Relaxed point defects in RbInO2 (Pbca)

Each is one defect in a periodic cell, named by the atoms that it adds and removes. Nearby atoms may have rearranged, and its site needn't be the most stable one. Unless it was free, the lattice is the bulk crystal's, which may come from another functional.

One interstitial In atom (In33O64Rb32, charge +3), relaxed in r2SCAN:
129
Lattice="12.0966 0 0 0 12.0987 0 0 0 17.0149" pbc="T T T"
O 6.348 2.318 0.107
O 9.577 3.751 0.171
O 3.436 4.188 0.257
O 2.792 7.851 0.278
O 5.58 9.687 0.374
Rb 5.708 6.755 0.858
Rb 4.564 0.149 1.031
Rb 10.702 0.134 0.966
In 1.726 3.091 1.033
Rb 10.562 6.226 1.062
In 7.904 3.14 1.19
In 2.868 5.987 1.163
In 1.236 9.113 1.185
In 7.466 9.342 1.181
O 1.079 5.044 1.704
O 2.221 10.828 1.694
O 8.333 11.104 1.651
O 7.104 4.887 1.871
O 2.231 1.961 2.611
O 8.34 2.027 2.848
O 0.656 8.007 2.805
O 7.203 8.126 2.836
Rb 4.323 9.303 3.135
In 1.628 0.04 3.195
Rb 5.007 3.213 3.153
Rb 10.93 3.155 3.24
O 3.37 6.107 3.21
In 7.704 0.123 3.277
Rb 10.196 9.301 3.306
In 7.707 6.183 3.358
In 1.243 6.218 3.543
O 5.717 11.772 3.542
O 11.735 11.833 3.55
O 9.655 5.676 3.663
O 6.425 5.743 4.901
O 2.663 11.864 4.935
O 8.741 11.67 4.964
O 0.36 5.474 5.146
In 4.47 6.209 5.164
In 4.671 0.087 5.279
In 10.696 0.078 5.325
Rb 1.82 2.96 5.479
Rb 7.9 3.21 5.48
In 10.486 6.089 5.498
Rb 7.258 9.277 5.523
Rb 1.203 9.378 5.511
O 5.297 1.987 5.728
O 3.744 8.038 5.685
O 11.243 1.991 5.83
O 9.869 8.007 5.83
O 3.772 4.798 6.456
O 5.208 10.916 6.793
O 11.293 10.91 6.825
O 9.829 4.819 6.936
In 4.766 3.176 7.307
In 4.251 9.183 7.351
In 10.321 9.2 7.445
Rb 1.508 0.185 7.537
Rb 7.552 0.192 7.503
In 10.802 3.094 7.503
Rb 7.527 6.242 7.481
Rb 1.566 6.147 7.572
O 6.434 3.821 8.304
O 2.552 9.837 8.277
O 8.649 9.896 8.405
O 3.392 2.297 8.546
O 0.359 3.803 8.479
O 5.64 8.217 8.488
O 11.7 8.196 8.579
O 9.44 2.166 8.722
Rb 4.58 5.835 9.467
Rb 4.412 11.933 9.528
In 1.762 2.885 9.649
In 7.722 2.876 9.597
Rb 10.594 5.838 9.573
In 1.26 8.894 9.562
In 7.24 8.943 9.556
Rb 10.536 11.861 9.576
O 8.223 7.224 10.116
O 0.835 1.143 10.241
O 2.295 7.222 10.172
O 6.723 1.199 10.271
O 8.185 4.046 11.222
O 0.803 10.036 11.201
O 6.707 10.074 11.185
O 2.261 4.055 11.266
Rb 10.807 2.748 11.486
Rb 10.203 8.861 11.528
In 7.602 5.977 11.613
Rb 4.826 2.852 11.686
In 1.685 5.985 11.684
Rb 4.131 8.9 11.704
In 1.368 11.931 11.725
In 7.311 11.963 11.716
O 5.625 6.369 11.994
O 9.286 0.305 12.103
O 11.823 6.478 12.065
O 3.319 0.307 12.2
O 8.689 6.516 13.281
O 0.289 0.203 13.444
O 2.693 6.479 13.434
O 6.319 0.188 13.528
In 10.613 5.959 13.629
Rb 1.727 2.625 13.703
Rb 7.871 2.696 13.709
In 4.659 6.008 13.762
Rb 1.016 8.9 13.818
Rb 7.254 8.938 13.829
In 10.398 11.929 13.769
In 4.331 12.061 13.952
O 11.111 4.005 14.11
O 9.902 9.994 14.249
O 5.367 4.173 14.396
O 3.543 10.254 14.673
O 5.286 7.312 15.233
O 9.859 1.086 15.324
O 11.153 7.048 15.309
O 3.777 1.37 15.409
Rb 1.221 5.484 15.469
Rb 7.842 5.707 15.722
In 10.755 2.864 15.777
In 10.305 8.831 15.878
In 4.815 3.048 15.99
In 4.283 8.913 15.999
Rb 1.431 11.908 15.977
Rb 7.47 12.006 16.046
O 0.533 2.462 16.576
O 8.608 8.241 16.892
O 11.809 9.713 17.004

One interstitial In atom (In33O64Rb32, charge +1), loosely relaxed in r2SCAN:
129
Lattice="12.0966 0 0 0 12.0987 0 0 0 17.0149" pbc="T T T"
O 6.538 2.166 0.047
O 5.502 9.743 0.208
O 9.764 3.607 0.42
O 11.389 9.636 0.453
O 3.618 3.849 0.56
Rb 4.486 0.166 0.95
Rb 10.623 0.183 1.075
In 1.719 3.133 1.102
In 1.176 9.148 1.132
In 7.325 9.311 1.111
In 7.93 3.104 1.232
Rb 10.633 6.26 1.189
In 3.448 5.818 1.6
O 6.956 4.867 1.679
O 1.183 5.083 1.677
O 2.127 10.905 1.657
O 8.244 11.039 1.653
O 1.986 1.972 2.735
O 7.045 8.124 2.766
O 8.322 1.999 2.912
O 0.763 8.061 2.868
Rb 4.978 3.015 3.145
Rb 4.271 9.268 3.08
In 1.545 0.015 3.219
In 7.435 6.148 3.213
Rb 10.186 9.268 3.216
In 7.648 0.087 3.263
Rb 10.924 3.2 3.262
In 1.248 6.179 3.478
O 5.631 11.868 3.48
O 9.405 5.696 3.636
O 11.675 11.702 3.612
O 3.187 5.378 3.752
O 6.361 5.704 4.914
O 2.637 11.771 4.924
O 8.669 11.632 4.968
O 0.213 5.511 5.069
In 10.631 0.04 5.338
In 4.624 0.071 5.258
In 4.391 6.053 5.334
Rb 1.837 3.125 5.431
In 10.358 6.087 5.418
Rb 7.836 3.217 5.471
Rb 7.267 9.194 5.509
Rb 1.148 9.349 5.454
O 3.696 7.956 5.7
O 5.216 1.975 5.776
O 11.23 1.956 5.783
O 9.905 8.023 5.887
O 5.208 10.885 6.741
O 3.797 4.833 6.866
O 9.784 4.815 6.913
O 11.269 10.916 6.863
In 4.225 9.164 7.295
In 4.767 3.101 7.428
In 10.8 3.096 7.426
Rb 1.515 0.172 7.463
Rb 7.523 0.179 7.494
Rb 1.46 6.237 7.53
Rb 7.479 6.189 7.487
In 10.346 9.195 7.51
O 2.527 9.802 8.246
O 0.405 3.789 8.331
O 6.459 3.77 8.372
O 5.677 8.248 8.402
O 8.658 9.911 8.438
O 9.475 2.136 8.662
O 3.447 2.15 8.661
O 11.648 8.301 8.826
Rb 4.588 5.919 9.422
In 7.239 8.933 9.545
In 1.728 2.823 9.555
In 7.809 2.859 9.613
Rb 10.591 5.797 9.573
Rb 4.438 11.81 9.565
Rb 10.536 11.865 9.571
In 1.322 8.941 9.663
O 0.791 1.09 10.137
O 8.189 7.198 10.106
O 6.777 1.181 10.24
O 2.354 7.263 10.263
O 2.139 3.991 11.172
O 8.36 4.037 11.2
O 6.688 10.073 11.164
O 1.005 10.099 11.323
Rb 4.805 2.962 11.426
Rb 10.257 8.86 11.504
Rb 10.908 2.713 11.582
In 7.655 5.932 11.634
In 1.728 5.925 11.676
In 7.353 11.952 11.688
In 1.425 12.066 11.742
O 5.631 5.966 11.948
O 11.878 6.482 12.034
Rb 4.192 8.914 11.956
O 9.33 0.237 12.113
O 3.353 0.602 12.091
O 8.788 6.599 13.214
O 0.291 0.48 13.386
O 6.388 0.233 13.482
O 2.68 5.98 13.503
In 10.716 6.001 13.62
Rb 7.891 2.68 13.715
In 4.37 0.167 13.83
Rb 1.804 2.901 13.813
In 4.709 5.97 13.779
In 10.477 11.953 13.783
Rb 1.043 8.831 13.859
Rb 7.421 9.006 13.853
O 10.749 4.01 14.17
O 10.185 9.976 14.254
O 3.471 10.535 14.447
O 5.053 7.809 14.628
O 5.702 4.537 14.907
O 3.878 1.55 15.295
O 9.913 1.048 15.373
O 11.1 7.02 15.382
Rb 8.435 5.446 15.702
In 10.828 2.825 15.848
In 4.069 9.154 15.843
Rb 1.424 5.851 15.904
Rb 1.426 11.932 15.935
In 10.278 8.831 15.957
Rb 7.505 11.914 16.003
In 4.948 3.083 16.14
O 0.645 2.516 16.517
O 2.245 8.497 16.528
O 8.429 8.267 16.709
Rb 5.981 6.72 16.964

One interstitial In atom (In33O64Rb32, charge +2, atomic moments summing to 0.7 μB), loosely relaxed in r2SCAN:
129
Lattice="12.0966 0 0 0 12.0987 0 0 0 17.0149" pbc="T T T"
O 11.769 9.742 0.003
O 6.377 2.29 0.1
O 9.573 3.765 0.165
O 3.424 4.043 0.24
O 2.735 7.934 0.193
O 5.588 9.714 0.326
Rb 5.788 6.79 0.768
Rb 10.718 0.14 0.967
Rb 4.541 0.155 1.046
In 1.711 3.073 1.048
Rb 10.557 6.236 1.065
In 7.905 3.141 1.191
In 2.934 5.952 1.161
In 1.222 9.105 1.171
In 7.457 9.363 1.17
O 1.071 5.032 1.698
O 2.19 10.84 1.703
O 8.34 11.113 1.653
O 7.084 4.882 1.871
O 2.189 1.96 2.661
O 0.613 8.038 2.828
O 7.202 8.144 2.833
O 8.353 2.032 2.852
Rb 4.97 3.243 3.111
Rb 4.292 9.276 3.1
In 1.618 0.03 3.213
In 7.705 0.131 3.276
Rb 10.935 3.163 3.253
O 3.345 6.043 3.315
Rb 10.181 9.305 3.316
In 7.665 6.187 3.357
In 1.232 6.225 3.512
O 5.725 11.752 3.552
O 11.722 11.826 3.567
O 9.615 5.675 3.666
O 6.411 5.751 4.925
O 8.731 11.68 4.975
O 2.661 11.833 4.952
O 0.335 5.504 5.141
In 4.439 6.198 5.188
In 4.666 0.084 5.277
In 10.691 0.08 5.332
Rb 1.848 3.009 5.459
Rb 7.883 3.228 5.46
In 10.468 6.095 5.49
Rb 7.211 9.281 5.511
Rb 1.206 9.353 5.5
O 5.278 1.995 5.718
O 3.776 8.062 5.706
O 11.275 1.983 5.843
O 9.812 7.999 5.857
O 3.787 4.822 6.554
O 5.209 10.944 6.818
O 11.289 10.901 6.825
O 9.826 4.814 6.936
In 4.774 3.166 7.323
In 4.249 9.205 7.364
In 10.31 9.199 7.45
Rb 1.508 0.191 7.523
Rb 7.554 0.203 7.502
In 10.817 3.099 7.502
Rb 7.522 6.242 7.48
Rb 1.548 6.158 7.563
O 6.445 3.813 8.315
O 2.55 9.852 8.3
O 8.653 9.912 8.427
O 3.393 2.267 8.545
O 0.358 3.813 8.504
O 5.634 8.229 8.503
O 11.693 8.21 8.595
O 9.458 2.165 8.723
Rb 4.575 5.835 9.456
Rb 4.425 11.923 9.543
In 1.773 2.874 9.65
In 7.744 2.879 9.599
Rb 10.589 5.845 9.573
In 1.259 8.9 9.579
In 7.237 8.948 9.561
Rb 10.556 11.86 9.565
O 8.219 7.227 10.115
O 0.834 1.134 10.231
O 2.29 7.219 10.173
O 6.741 1.202 10.261
O 8.217 4.051 11.219
O 0.803 10.04 11.22
O 6.706 10.081 11.187
O 2.266 4.038 11.271
Rb 10.838 2.75 11.488
Rb 10.202 8.864 11.535
In 7.601 5.975 11.613
Rb 4.852 2.874 11.693
In 1.691 5.971 11.683
Rb 4.133 8.88 11.731
In 1.378 11.938 11.728
In 7.338 11.965 11.703
O 5.617 6.325 11.984
O 9.315 0.302 12.084
O 11.828 6.474 12.058
O 3.328 0.345 12.167
O 8.705 6.529 13.263
O 0.294 0.219 13.442
O 2.703 6.46 13.426
O 6.343 0.209 13.498
In 10.624 5.958 13.632
Rb 7.878 2.693 13.716
Rb 1.75 2.622 13.752
In 4.67 5.995 13.778
Rb 7.259 8.965 13.835
In 10.405 11.93 13.773
Rb 1.023 8.885 13.852
In 4.351 12.042 13.907
O 11.109 4.001 14.114
O 9.911 9.99 14.231
O 5.389 4.158 14.404
O 3.579 10.223 14.568
O 5.315 7.359 15.174
O 9.836 1.094 15.308
O 11.145 7.056 15.306
O 3.819 1.318 15.379
Rb 1.23 5.498 15.494
Rb 7.86 5.698 15.698
In 10.758 2.857 15.788
In 10.3 8.845 15.88
In 4.818 3.012 15.998
In 4.237 8.913 15.988
Rb 1.472 11.874 15.969
Rb 7.454 12.004 16.04
O 0.511 2.401 16.594
O 8.594 8.251 16.879

O in place of one Rb atom (In32O65Rb31, charge +1), loosely relaxed in r2SCAN:
128
Lattice="12.0966 0 0 0 12.0987 0 0 0 17.0149" pbc="T T T"
O 3.47 3.835 0.228
O 9.571 3.855 0.16
O 11.642 9.878 0.161
O 5.585 9.745 0.284
O 3.271 11.189 0.906
Rb 10.615 0.232 1.047
Rb 10.51 6.268 1.026
In 1.163 9.001 0.985
In 1.726 3.224 1.095
In 7.869 3.204 1.101
Rb 4.537 6.278 1.078
In 7.378 9.191 1.132
O 0.801 4.989 1.649
O 6.875 4.891 1.733
O 2.176 10.933 1.664
O 8.352 10.901 1.706
O 8.336 1.985 2.683
O 1.996 2.171 2.842
O 0.895 8.108 2.774
O 6.966 8.072 2.79
Rb 4.834 3.02 2.936
Rb 10.95 3.269 3.138
Rb 4.367 9.396 3.081
In 7.714 0.087 3.185
In 1.424 6.144 3.227
In 7.477 6.135 3.248
Rb 10.281 9.258 3.198
In 1.642 0.262 3.363
O 3.375 5.633 3.591
O 9.463 5.714 3.569
O 5.788 11.726 3.647
O 11.845 11.665 3.571
O 2.779 11.695 4.895
O 8.783 11.772 4.913
O 6.438 5.731 4.973
O 0.373 5.788 4.96
In 4.736 0.115 5.332
In 10.753 0.071 5.285
In 4.451 6.142 5.278
In 10.472 6.137 5.315
Rb 7.853 3.228 5.354
Rb 1.261 9.266 5.415
Rb 7.249 9.291 5.41
Rb 1.871 3.354 5.478
O 5.182 2.078 5.725
O 3.931 8.092 5.708
O 11.384 1.97 5.772
O 9.855 8.037 5.809
O 9.877 4.836 6.789
O 11.328 10.914 6.808
O 3.878 4.963 6.867
O 5.266 10.972 6.877
In 10.853 3.125 7.396
In 4.801 3.198 7.404
In 4.316 9.209 7.388
In 10.346 9.206 7.42
Rb 1.58 0.215 7.458
Rb 7.653 0.205 7.481
Rb 1.507 6.29 7.502
Rb 7.549 6.25 7.487
O 0.449 3.834 8.324
O 6.522 3.798 8.343
O 2.576 9.842 8.277
O 8.667 9.88 8.394
O 3.467 2.251 8.637
O 9.541 2.227 8.692
O 5.625 8.283 8.659
O 11.658 8.276 8.689
Rb 10.609 5.823 9.533
Rb 4.511 11.903 9.54
In 1.771 2.911 9.59
In 7.827 2.88 9.625
Rb 4.595 5.859 9.564
In 7.318 8.937 9.615
In 1.276 8.957 9.593
Rb 10.582 11.885 9.556
O 0.819 1.178 10.168
O 6.854 1.16 10.212
O 2.234 7.232 10.188
O 8.264 7.199 10.206
O 2.226 4.068 11.223
O 0.839 10.112 11.23
O 8.243 4.033 11.273
O 6.852 10.078 11.254
Rb 4.86 2.845 11.622
Rb 10.897 2.809 11.629
Rb 4.218 8.862 11.648
Rb 10.282 8.86 11.571
In 1.63 5.979 11.698
In 7.692 5.96 11.744
In 1.388 12.037 11.705
In 7.439 11.993 11.726
O 3.368 0.364 12.065
O 9.408 0.353 12.072
O 5.716 6.39 12.107
O 11.748 6.391 12.083
O 0.3 0.424 13.392
O 2.675 6.454 13.412
O 6.414 0.275 13.48
O 8.737 6.396 13.471
Rb 1.842 2.858 13.833
In 4.635 5.987 13.818
In 10.712 5.96 13.818
Rb 1.163 8.872 13.845
In 4.42 12.012 13.779
In 10.434 12.028 13.805
Rb 7.833 2.782 13.924
Rb 7.267 8.893 13.914
O 10.005 10.054 14.196
O 5.105 4.045 14.294
O 11.299 4.039 14.269
O 3.781 10.123 14.292
O 3.788 1.217 15.239
O 5.219 7.269 15.323
O 9.847 1.136 15.363
O 11.316 7.206 15.357
Rb 1.455 11.95 15.844
In 10.829 2.875 15.895
Rb 1.561 5.779 15.902
In 10.329 8.941 15.872
In 4.254 9.001 15.93
In 4.755 2.875 15.973
Rb 7.53 5.802 15.964
Rb 7.287 11.985 16.17
O 6.614 2.46 16.687
O 2.573 8.215 16.819
O 8.6 8.295 16.766
O 0.443 2.243 16.855

O in place of one Rb atom (In32O65Rb31, charge -1), loosely relaxed in r2SCAN:
128
Lattice="12.0966 0 0 0 12.0987 0 0 0 17.0149" pbc="T T T"
O 5.59 9.931 0.142
O 11.687 9.882 0.073
O 9.461 3.788 0.2
In 1.762 3.173 1.036
Rb 10.475 6.228 1.046
Rb 10.619 0.21 1.054
Rb 4.483 5.981 1.084
In 1.225 9.198 1.119
In 7.278 9.224 1.072
Rb 4.568 0.387 1.204
In 7.773 3.106 1.179
O 7.164 5.272 1.39
O 8.278 10.932 1.648
O 0.819 4.905 1.66
O 2.24 10.894 1.71
O 6.47 4.357 2.483
O 2.128 1.972 2.637
O 8.446 1.88 2.68
O 0.658 8.064 2.735
O 6.873 8.158 2.769
Rb 10.968 3.235 3.144
Rb 4.204 9.197 3.117
Rb 10.176 9.277 3.145
In 7.71 0.032 3.224
In 1.622 0.073 3.198
In 1.336 6.175 3.199
In 7.42 6.272 3.325
O 9.358 5.676 3.59
O 3.323 5.924 3.577
O 5.758 11.642 3.627
O 11.766 11.671 3.59
O 0.294 5.622 4.899
O 8.773 11.671 4.934
O 2.69 11.834 4.935
Rb 7.655 3.339 5.127
O 6.426 6.124 5.109
Rb 2.049 3.208 5.165
In 4.685 0.076 5.303
In 10.727 0.077 5.303
In 10.437 6.113 5.299
In 4.391 6.158 5.306
Rb 1.153 9.318 5.361
Rb 7.19 9.238 5.465
O 11.397 1.967 5.777
O 9.89 8.043 5.761
O 3.652 8.012 5.881
O 5.401 1.872 5.989
O 3.848 4.831 6.786
O 9.826 4.827 6.78
O 5.216 10.884 6.826
O 11.301 10.932 6.846
Rb 7.578 0.235 7.424
In 10.835 3.134 7.37
Rb 1.474 6.207 7.423
In 4.224 9.194 7.444
In 10.319 9.208 7.398
Rb 1.545 0.244 7.469
In 4.797 3.135 7.472
Rb 7.552 6.212 7.573
O 8.622 9.869 8.349
O 0.37 3.824 8.428
O 6.406 3.863 8.528
O 2.582 9.92 8.454
O 11.654 8.243 8.62
O 3.45 2.245 8.742
O 9.509 2.221 8.653
O 5.569 8.284 8.709
Rb 4.532 5.848 9.546
Rb 10.612 5.824 9.539
Rb 4.537 11.886 9.521
Rb 10.535 11.885 9.544
In 1.725 2.884 9.642
In 7.829 2.883 9.629
In 1.221 8.922 9.615
In 7.292 8.942 9.606
O 0.788 1.138 10.222
O 6.877 1.148 10.207
O 2.184 7.182 10.173
O 8.267 7.219 10.183
O 2.16 4.006 11.311
O 8.305 4.055 11.256
O 0.753 10.056 11.266
O 6.867 10.075 11.264
Rb 4.82 2.765 11.59
Rb 10.923 2.82 11.623
Rb 4.182 8.872 11.599
In 1.622 5.952 11.724
In 7.659 5.965 11.696
Rb 10.213 8.842 11.654
In 1.383 11.968 11.727
In 7.452 11.992 11.731
O 3.378 0.232 12.064
O 9.422 0.361 12.091
O 5.694 6.424 12.082
O 11.743 6.381 12.066
O 6.386 0.307 13.446
O 2.678 6.432 13.431
O 8.744 6.495 13.368
O 0.361 0.286 13.477
In 4.644 5.958 13.805
In 10.684 5.962 13.78
In 4.416 11.928 13.805
In 10.466 11.997 13.816
Rb 7.888 2.77 13.861
Rb 1.165 8.89 13.911
Rb 7.174 8.895 13.913
Rb 1.781 2.808 13.994
O 5.262 4.027 14.188
O 11.172 4.023 14.265
O 3.843 10.009 14.287
O 9.847 10.083 14.259
O 3.862 1.104 15.316
O 9.846 1.141 15.33
O 11.249 7.205 15.317
O 5.231 7.167 15.366
In 4.78 2.876 15.825
Rb 7.632 5.817 15.812
In 10.771 2.883 15.934
In 10.3 8.939 15.903
Rb 1.5 5.895 15.966
In 4.275 8.896 15.972
Rb 1.515 11.9 16.032
Rb 7.477 11.935 16.011
O 0.391 2.23 16.834
O 6.491 2.331 16.808
O 3.269 3.827 16.82
O 8.594 8.27 16.828
O 2.604 8.228 16.961

O in place of one Rb atom (In32O65Rb31, charge -3), loosely relaxed in r2SCAN:
128
Lattice="12.0966 0 0 0 12.0987 0 0 0 17.0149" pbc="T T T"
O 11.795 9.848 0.039
O 3.603 3.721 0.342
O 9.629 3.706 0.4
Rb 10.58 6.216 1.022
In 7.378 9.164 0.987
Rb 10.656 0.166 1.145
In 1.766 3.203 1.07
In 7.791 2.918 1.198
Rb 4.563 6.297 1.212
In 1.305 9.238 1.184
Rb 4.56 11.569 1.218
O 6.353 1.418 1.588
O 0.911 5.019 1.586
O 8.286 10.847 1.692
O 1.976 11.1 1.688
O 6.839 4.661 1.905
O 6.804 7.91 2.494
O 8.845 1.893 2.769
O 1.743 2.158 2.829
O 0.716 8.059 2.752
In 7.533 0.252 2.997
Rb 4.692 3.066 3.066
Rb 11.036 3.369 3.114
In 7.433 6.095 3.207
In 1.381 6.168 3.225
Rb 10.147 9.234 3.184
In 1.534 0.174 3.293
O 9.438 5.83 3.563
O 3.303 5.618 3.659
O 5.768 11.438 3.731
O 11.757 11.538 3.701
O 8.57 11.77 4.84
O 0.296 5.727 4.939
O 6.403 5.906 5.003
Rb 6.953 9.273 5.019
O 2.634 12.061 5.022
In 10.521 0.092 5.214
Rb 7.889 3.175 5.159
In 4.39 6.128 5.319
In 10.421 6.164 5.326
Rb 1.265 9.404 5.273
In 4.674 12.091 5.292
Rb 1.815 3.221 5.431
O 11.273 1.956 5.741
O 5.362 1.889 5.836
O 9.711 8.024 5.861
O 3.608 7.893 6.037
O 3.847 4.798 6.814
O 9.822 4.844 6.794
O 11.144 10.985 6.815
O 5.173 10.888 6.912
Rb 7.572 0.123 7.409
In 4.813 3.081 7.398
In 10.791 3.112 7.352
Rb 1.481 6.25 7.431
In 10.256 9.24 7.411
Rb 1.418 0.214 7.473
Rb 7.502 6.247 7.501
In 4.23 9.17 7.498
O 0.398 3.764 8.322
O 2.562 9.937 8.445
O 6.425 3.803 8.462
O 9.485 2.166 8.618
O 11.63 8.278 8.62
O 8.68 9.891 8.576
O 3.459 2.218 8.699
O 5.534 8.268 8.816
Rb 4.482 5.773 9.509
Rb 10.58 5.814 9.501
In 7.813 2.829 9.608
In 1.738 2.876 9.598
In 1.212 8.936 9.606
Rb 4.482 11.873 9.591
Rb 10.554 11.889 9.574
In 7.275 8.91 9.684
O 0.831 1.133 10.23
O 6.877 1.095 10.231
O 2.144 7.18 10.151
O 8.228 7.163 10.236
O 2.119 4.037 11.246
O 8.387 4.033 11.167
O 0.763 10.081 11.253
O 6.868 10.002 11.377
Rb 4.807 2.776 11.592
Rb 10.956 2.785 11.644
Rb 10.222 8.842 11.582
In 7.666 5.883 11.743
In 1.559 5.967 11.713
Rb 4.227 8.697 11.677
In 7.451 11.938 11.767
In 1.413 11.976 11.76
O 5.644 6.052 12.047
O 11.662 6.332 12.048
O 9.427 0.306 12.12
O 3.372 0.331 12.184
O 2.665 6.541 13.347
O 0.349 0.282 13.469
O 6.411 0.303 13.471
O 8.661 6.322 13.493
Rb 7.989 2.755 13.752
In 4.543 5.752 13.779
In 10.654 5.904 13.812
Rb 1.128 8.944 13.91
In 4.456 11.937 13.894
In 10.471 11.946 13.854
Rb 1.836 2.753 13.963
Rb 7.315 8.846 14.118
O 4.497 3.765 14.201
O 11.078 3.939 14.224
O 3.793 10.002 14.208
O 10.042 9.962 14.196
O 5.154 6.987 15.296
O 11.383 7.128 15.288
O 9.916 1.072 15.396
O 4.076 0.928 15.595
In 4.313 8.806 15.801
In 10.434 8.873 15.899
In 4.889 2.792 16.039
In 10.779 2.871 15.972
Rb 1.705 5.884 15.977
Rb 1.52 11.938 16.028
Rb 7.373 0.103 16.175
O 6.898 3.01 16.221
Rb 7.576 5.718 16.159
O 0.585 2.389 16.623
O 5.944 9.721 16.629
O 8.783 8.176 16.856
O 2.688 8.34 16.96

O in place of one Rb atom (In32O65Rb31, charge -2, atomic moments summing to 0.9 μB), loosely relaxed in r2SCAN:
128
Lattice="12.0966 0 0 0 12.0987 0 0 0 17.0149" pbc="T T T"
O 11.769 9.816 0.053
O 3.612 3.706 0.37
O 9.646 3.723 0.358
Rb 10.591 6.229 1.034
In 7.376 9.15 0.98
Rb 10.703 0.141 1.12
In 1.76 3.199 1.087
Rb 4.508 11.586 1.148
In 7.882 3 1.239
Rb 4.548 6.319 1.229
In 1.297 9.228 1.186
O 6.41 1.417 1.462
O 0.9 5.006 1.599
O 8.3 10.842 1.688
O 1.945 11.105 1.673
O 6.849 4.678 1.897
O 6.809 7.922 2.508
O 8.776 1.934 2.825
O 1.778 2.155 2.845
O 0.727 8.05 2.761
In 7.626 0.212 3.027
Rb 4.696 3.08 3.072
Rb 11.06 3.349 3.179
In 7.438 6.109 3.224
In 1.386 6.158 3.236
Rb 10.175 9.227 3.192
In 1.532 0.171 3.292
O 9.435 5.799 3.568
O 5.747 11.663 3.631
O 3.307 5.596 3.665
O 11.741 11.569 3.692
O 8.597 11.732 4.845
O 0.287 5.704 4.934
O 6.404 5.896 5.003
Rb 6.929 9.304 4.999
O 2.635 12.029 5.013
In 10.545 0.086 5.247
In 4.663 0.049 5.289
Rb 7.869 3.223 5.266
In 4.392 6.13 5.323
In 10.419 6.165 5.332
Rb 1.269 9.399 5.284
Rb 1.827 3.222 5.46
O 5.337 1.937 5.824
O 11.271 1.957 5.761
O 9.699 8.026 5.848
O 3.622 7.911 6.005
O 3.845 4.82 6.829
O 9.826 4.848 6.805
O 5.196 10.884 6.834
O 11.151 10.969 6.827
Rb 7.584 0.115 7.429
In 4.808 3.104 7.416
In 10.8 3.121 7.374
Rb 1.476 6.258 7.432
In 10.252 9.225 7.414
Rb 1.417 0.213 7.48
Rb 7.501 6.272 7.506
In 4.238 9.183 7.472
O 0.409 3.776 8.33
O 6.441 3.809 8.45
O 2.576 9.936 8.435
O 9.483 2.171 8.623
O 11.64 8.27 8.606
O 8.68 9.883 8.577
O 3.458 2.214 8.694
O 5.541 8.295 8.797
Rb 4.493 5.8 9.508
Rb 10.577 5.823 9.501
In 7.809 2.826 9.614
In 1.743 2.878 9.606
In 1.216 8.939 9.594
Rb 4.48 11.867 9.58
Rb 10.546 11.887 9.583
In 7.276 8.911 9.695
O 0.823 1.138 10.222
O 6.873 1.082 10.208
O 2.143 7.185 10.158
O 8.225 7.163 10.251
O 8.341 4.004 11.207
O 0.763 10.081 11.244
O 2.132 4.035 11.254
O 6.861 10.008 11.383
Rb 4.825 2.78 11.576
Rb 10.939 2.79 11.631
Rb 10.228 8.841 11.58
In 7.658 5.876 11.749
In 1.551 5.962 11.707
Rb 4.215 8.716 11.655
In 1.404 11.978 11.746
In 7.444 11.946 11.761
O 5.638 6.089 12.049
O 11.653 6.323 12.047
O 9.411 0.326 12.131
O 3.362 0.34 12.175
O 2.648 6.507 13.363
O 0.34 0.292 13.457
O 6.396 0.33 13.462
O 8.645 6.28 13.515
Rb 7.963 2.763 13.802
In 4.544 5.773 13.77
In 10.649 5.891 13.807
In 10.467 11.947 13.848
Rb 1.849 2.76 13.922
Rb 1.126 8.921 13.893
In 4.449 11.929 13.87
Rb 7.302 8.822 14.087
O 4.616 3.779 14.206
O 11.092 3.929 14.218
O 3.797 9.995 14.206
O 10.015 9.969 14.206
O 5.149 6.976 15.318
O 11.372 7.116 15.285
O 9.926 1.068 15.407
O 4.043 0.913 15.58
In 4.311 8.801 15.799
In 10.417 8.854 15.89
In 4.824 2.774 16.02
In 10.819 2.855 15.952
Rb 1.694 5.892 15.992
Rb 1.501 11.904 15.991
Rb 7.418 0.028 16.115
Rb 7.545 5.684 16.132
O 6.852 2.839 16.358
O 0.604 2.362 16.635
O 5.93 9.726 16.65
O 8.755 8.148 16.835
O 2.69 8.345 16.967
